Relaxed structures from a DFT study of Mo at the (11-22)[1-100] symmetric tilt grain boundary in hcp Ru

They can include metastable forms and reference structures, such as a clean host or a free molecule. Learned potentials proposed many of the starting structures, and made any amorphous part.

A slab (MoRu175), relaxed in r2SCAN with the first 24 atoms held:
176
Lattice="9.3673 5.0477 0 0 10.0955 0 0 0 36.82" pbc="T T F"
Ru 3.11 3.058 16.586
Ru 3.917 5.582 16.586
Ru 8.601 5.582 16.586
Ru 3.11 8.106 16.586
Ru 7.793 8.106 16.586
Ru 3.917 10.629 16.586
Ru 8.601 10.63 16.586
Ru 7.793 13.153 16.586
Ru 0.765 2.327 17.836
Ru 1.579 4.851 17.836
Ru 6.262 4.851 17.836
Ru 0.765 7.375 17.836
Ru 5.448 7.375 17.836
Ru 1.579 9.899 17.836
Ru 6.262 9.899 17.836
Ru 5.448 12.423 17.836
Ru 3.112 3.066 19.086
Ru 3.915 5.59 19.086
Ru 8.599 5.59 19.086
Ru 3.112 8.114 19.086
Ru 7.795 8.114 19.086
Ru 3.915 10.637 19.086
Ru 8.599 10.637 19.086
Ru 7.795 13.161 19.086
Ru 1.53 2.011 6.468
Ru 0.778 4.494 6.466
Ru 5.483 4.497 6.467
Ru 1.533 7.025 6.499
Ru 6.218 7.052 6.491
Ru 0.801 9.548 6.492
Ru 5.489 9.559 6.497
Ru 6.22 12.087 6.495
Mo 3.173 3.801 7.434
Ru 8.561 6.323 7.476
Ru 3.89 6.358 7.474
Ru 7.821 8.85 7.482
Ru 3.137 8.858 7.469
Ru 3.885 11.384 7.478
Ru 8.573 11.381 7.479
Ru 7.827 13.894 7.479
Ru 0.761 3.052 8.647
Ru 5.465 3.061 8.647
Ru 1.573 5.575 8.629
Ru 6.254 5.578 8.63
Ru 0.763 8.124 8.641
Ru 5.451 8.11 8.648
Ru 1.585 10.637 8.631
Ru 6.266 10.633 8.647
Ru 3.122 2.349 9.766
Ru 3.893 4.869 9.753
Ru 8.573 4.883 9.762
Ru 3.129 7.396 9.761
Ru 7.811 7.404 9.761
Ru 3.895 9.925 9.766
Ru 8.581 9.926 9.762
Ru 7.821 12.449 9.768
Ru 0.781 1.607 10.926
Ru 1.565 4.131 10.928
Ru 6.249 4.133 10.931
Ru 0.78 6.653 10.931
Ru 5.467 6.666 10.933
Ru 1.564 9.176 10.928
Ru 6.246 9.178 10.931
Ru 5.462 11.701 10.93
Ru 3.904 3.427 12.052
Ru 7.805 5.948 12.054
Ru 3.119 5.952 12.052
Ru 3.907 8.468 12.051
Ru 8.589 8.473 12.053
Ru 3.122 10.988 12.057
Ru 7.806 10.998 12.053
Ru 8.589 13.522 12.055
Ru 1.562 2.682 13.21
Ru 0.783 5.208 13.208
Ru 5.465 5.209 13.208
Ru 1.561 7.731 13.207
Ru 6.246 7.732 13.213
Ru 0.781 10.254 13.21
Ru 5.467 10.255 13.212
Ru 6.243 12.78 13.208
Ru 3.119 4.489 14.332
Ru 7.802 4.49 14.332
Ru 3.908 7.013 14.334
Ru 8.594 7.012 14.333
Ru 3.12 9.539 14.329
Ru 7.804 9.536 14.332
Ru 3.91 12.059 14.334
Ru 8.593 12.06 14.333
Ru 1.58 1.246 15.513
Ru 0.765 3.767 15.51
Ru 5.448 3.769 15.511
Ru 1.58 6.292 15.513
Ru 6.263 6.292 15.512
Ru 0.765 8.816 15.511
Ru 5.448 8.815 15.511
Ru 6.264 11.341 15.514
Ru 1.581 1.254 20.162
Ru 0.763 3.777 20.163
Ru 5.446 3.777 20.163
Ru 1.581 6.301 20.163
Ru 6.264 6.301 20.162
Ru 0.763 8.825 20.163
Ru 5.446 8.825 20.163
Ru 6.264 11.349 20.162
Ru 3.121 4.497 21.344
Ru 7.805 4.498 21.344
Ru 3.908 7.021 21.343
Ru 8.592 7.021 21.343
Ru 3.121 9.545 21.344
Ru 7.805 9.545 21.344
Ru 3.908 12.069 21.343
Ru 8.592 12.069 21.343
Ru 1.563 2.693 22.461
Ru 0.782 5.217 22.462
Ru 5.466 5.217 22.462
Ru 1.563 7.74 22.46
Ru 6.247 7.74 22.461
Ru 0.782 10.265 22.461
Ru 5.466 10.265 22.462
Ru 6.247 12.788 22.461
Ru 3.906 3.427 23.618
Ru 3.122 5.951 23.619
Ru 7.806 5.951 23.619
Ru 3.906 8.475 23.618
Ru 8.59 8.475 23.619
Ru 3.122 10.999 23.62
Ru 7.806 10.999 23.62
Ru 8.59 13.523 23.618
Ru 0.784 1.631 24.754
Ru 1.56 4.155 24.753
Ru 6.243 4.155 24.753
Ru 0.784 6.679 24.754
Ru 5.467 6.679 24.754
Ru 1.56 9.203 24.753
Ru 6.243 9.203 24.753
Ru 5.467 11.727 24.754
Ru 3.12 2.345 25.89
Ru 3.908 4.868 25.89
Ru 8.592 4.868 25.89
Ru 3.12 7.392 25.89
Ru 7.804 7.393 25.89
Ru 3.908 9.916 25.89
Ru 8.592 9.916 25.89
Ru 7.804 12.44 25.89
Ru 0.791 3.091 27.05
Ru 5.474 3.091 27.05
Ru 1.554 5.615 27.052
Ru 6.238 5.615 27.052
Ru 0.791 8.139 27.05
Ru 5.474 8.139 27.05
Ru 1.554 10.663 27.052
Ru 6.238 10.663 27.052
Ru 3.105 3.794 28.171
Ru 3.923 6.319 28.172
Ru 8.607 6.319 28.172
Ru 3.105 8.842 28.171
Ru 7.789 8.842 28.171
Ru 3.923 11.367 28.172
Ru 8.607 11.367 28.172
Ru 7.789 13.89 28.171
Ru 1.546 2.014 29.343
Ru 0.8 4.538 29.342
Ru 5.484 4.538 29.342
Ru 1.546 7.061 29.343
Ru 6.229 7.061 29.343
Ru 0.8 9.586 29.342
Ru 5.484 9.586 29.342
Ru 6.229 12.109 29.343
Ru 3.881 2.729 30.319
Ru 3.148 5.249 30.32
Ru 7.832 5.249 30.32
Ru 3.881 7.777 30.319
Ru 8.564 7.777 30.319
Ru 3.148 10.297 30.32
Ru 7.832 10.297 30.32
Ru 8.564 12.825 30.319

A slab (MoRu175), relaxed in r2SCAN with the first 24 atoms held:
176
Lattice="9.3673 5.0477 0 0 10.0955 0 0 0 36.82" pbc="T T F"
Ru 3.11 3.058 16.586
Ru 3.917 5.582 16.586
Ru 8.601 5.582 16.586
Ru 3.11 8.106 16.586
Ru 7.793 8.106 16.586
Ru 3.917 10.629 16.586
Ru 8.601 10.63 16.586
Ru 7.793 13.153 16.586
Ru 0.765 2.327 17.836
Ru 1.579 4.851 17.836
Ru 6.262 4.851 17.836
Ru 0.765 7.375 17.836
Ru 5.448 7.375 17.836
Ru 1.579 9.899 17.836
Ru 6.262 9.899 17.836
Ru 5.448 12.423 17.836
Ru 3.112 3.066 19.086
Ru 3.915 5.59 19.086
Ru 8.599 5.59 19.086
Ru 3.112 8.114 19.086
Ru 7.795 8.114 19.086
Ru 3.915 10.637 19.086
Ru 8.599 10.637 19.086
Ru 7.795 13.161 19.086
Ru 1.54 1.992 6.498
Ru 0.805 4.513 6.497
Ru 5.488 4.512 6.497
Ru 1.54 7.04 6.498
Ru 6.223 7.04 6.498
Ru 0.804 9.56 6.498
Ru 5.488 9.56 6.497
Ru 6.223 12.088 6.498
Ru 3.141 3.807 7.473
Ru 3.887 6.331 7.471
Ru 8.57 6.331 7.471
Ru 3.142 8.855 7.473
Ru 7.825 8.855 7.473
Ru 3.887 11.379 7.471
Ru 8.571 11.378 7.472
Ru 7.825 13.902 7.473
Ru 0.763 3.06 8.645
Ru 5.447 3.06 8.645
Ru 1.58 5.585 8.644
Ru 6.264 5.585 8.644
Ru 0.763 8.108 8.645
Ru 5.447 8.108 8.645
Ru 1.58 10.633 8.644
Ru 6.264 10.633 8.644
Ru 3.132 2.359 9.763
Ru 3.895 4.882 9.761
Ru 8.579 4.882 9.761
Ru 3.132 7.406 9.763
Ru 7.815 7.406 9.763
Ru 3.895 9.93 9.761
Ru 8.579 9.93 9.761
Ru 7.815 12.454 9.763
Ru 0.779 1.607 10.931
Ru 1.565 4.131 10.931
Ru 6.249 4.131 10.931
Ru 0.779 6.655 10.931
Ru 5.463 6.655 10.931
Ru 1.565 9.178 10.931
Ru 6.249 9.178 10.931
Ru 5.463 11.703 10.931
Ru 3.905 3.427 12.053
Ru 3.122 5.951 12.052
Ru 7.806 5.951 12.052
Ru 3.905 8.475 12.053
Ru 8.589 8.475 12.053
Ru 3.122 10.999 12.052
Ru 7.806 10.999 12.052
Ru 8.589 13.523 12.053
Ru 1.561 2.684 13.21
Ru 0.783 5.208 13.21
Ru 5.466 5.208 13.21
Ru 1.561 7.731 13.21
Ru 6.245 7.731 13.21
Ru 0.783 10.256 13.21
Ru 5.466 10.256 13.21
Ru 6.245 12.779 13.21
Ru 3.119 4.49 14.332
Ru 7.803 4.49 14.332
Ru 3.91 7.013 14.333
Ru 8.593 7.013 14.333
Ru 3.119 9.537 14.332
Ru 7.803 9.537 14.332
Ru 3.91 12.06 14.333
Ru 8.593 12.06 14.333
Ru 1.58 1.245 15.513
Ru 0.765 3.768 15.511
Ru 5.448 3.768 15.511
Ru 1.579 6.293 15.513
Ru 6.263 6.293 15.513
Ru 0.765 8.816 15.511
Ru 5.448 8.816 15.511
Ru 6.263 11.34 15.513
Ru 1.581 1.254 20.162
Ru 0.762 3.777 20.163
Ru 5.446 3.777 20.164
Ru 1.581 6.302 20.162
Ru 6.264 6.302 20.162
Ru 0.763 8.825 20.164
Ru 5.446 8.825 20.163
Ru 6.264 11.35 20.162
Ru 3.121 4.497 21.345
Ru 7.805 4.497 21.343
Ru 3.909 7.02 21.341
Ru 8.591 7.021 21.342
Ru 3.121 9.546 21.344
Ru 7.804 9.545 21.344
Ru 3.908 12.069 21.342
Ru 8.592 12.068 21.343
Ru 1.563 2.694 22.461
Ru 0.784 5.217 22.462
Ru 5.467 5.216 22.462
Ru 1.563 7.741 22.461
Ru 6.246 7.741 22.46
Ru 0.782 10.266 22.462
Ru 5.466 10.266 22.462
Ru 6.248 12.788 22.461
Ru 3.907 3.428 23.618
Ru 3.121 5.952 23.618
Ru 7.805 5.951 23.619
Ru 3.907 8.477 23.622
Ru 8.592 8.475 23.618
Ru 3.12 11 23.619
Ru 7.805 10.998 23.619
Ru 8.589 13.522 23.618
Ru 0.785 1.633 24.757
Ru 1.562 4.157 24.754
Ru 6.243 4.153 24.755
Ru 0.783 6.68 24.752
Ru 5.467 6.678 24.756
Ru 1.56 9.202 24.754
Ru 6.244 9.2 24.754
Ru 5.466 11.725 24.753
Ru 3.123 2.345 25.89
Ru 3.912 4.875 25.883
Ru 8.59 4.868 25.887
Ru 3.12 7.389 25.895
Ru 7.804 7.394 25.884
Ru 3.908 9.908 25.884
Ru 8.592 9.914 25.888
Ru 7.804 12.436 25.89
Ru 6.242 5.618 27.047
Ru 0.793 8.141 27.048
Ru 0.787 3.091 27.056
Ru 5.475 3.087 27.058
Ru 1.552 5.62 27.06
Ru 5.472 8.136 27.055
Ru 1.552 10.663 27.055
Ru 6.239 10.658 27.053
Ru 3.112 3.776 28.183
Ru 3.92 6.304 28.181
Ru 8.591 6.317 28.166
Ru 3.105 8.842 28.168
Ru 7.79 8.839 28.171
Ru 3.929 11.362 28.17
Ru 8.619 11.359 28.169
Ru 7.79 13.886 28.172
Ru 5.487 4.533 29.326
Ru 1.539 7.076 29.331
Ru 0.788 9.594 29.337
Ru 5.48 9.583 29.349
Ru 6.226 12.1 29.346
Ru 1.526 2.015 29.353
Ru 0.811 4.539 29.354
Ru 6.224 7.072 29.351
Mo 3.896 2.723 30.339
Ru 3.13 5.25 30.341
Ru 7.828 5.248 30.319
Ru 3.884 7.777 30.322
Ru 8.564 7.777 30.321
Ru 3.14 10.292 30.334
Ru 7.835 10.299 30.324
Ru 8.568 12.821 30.324
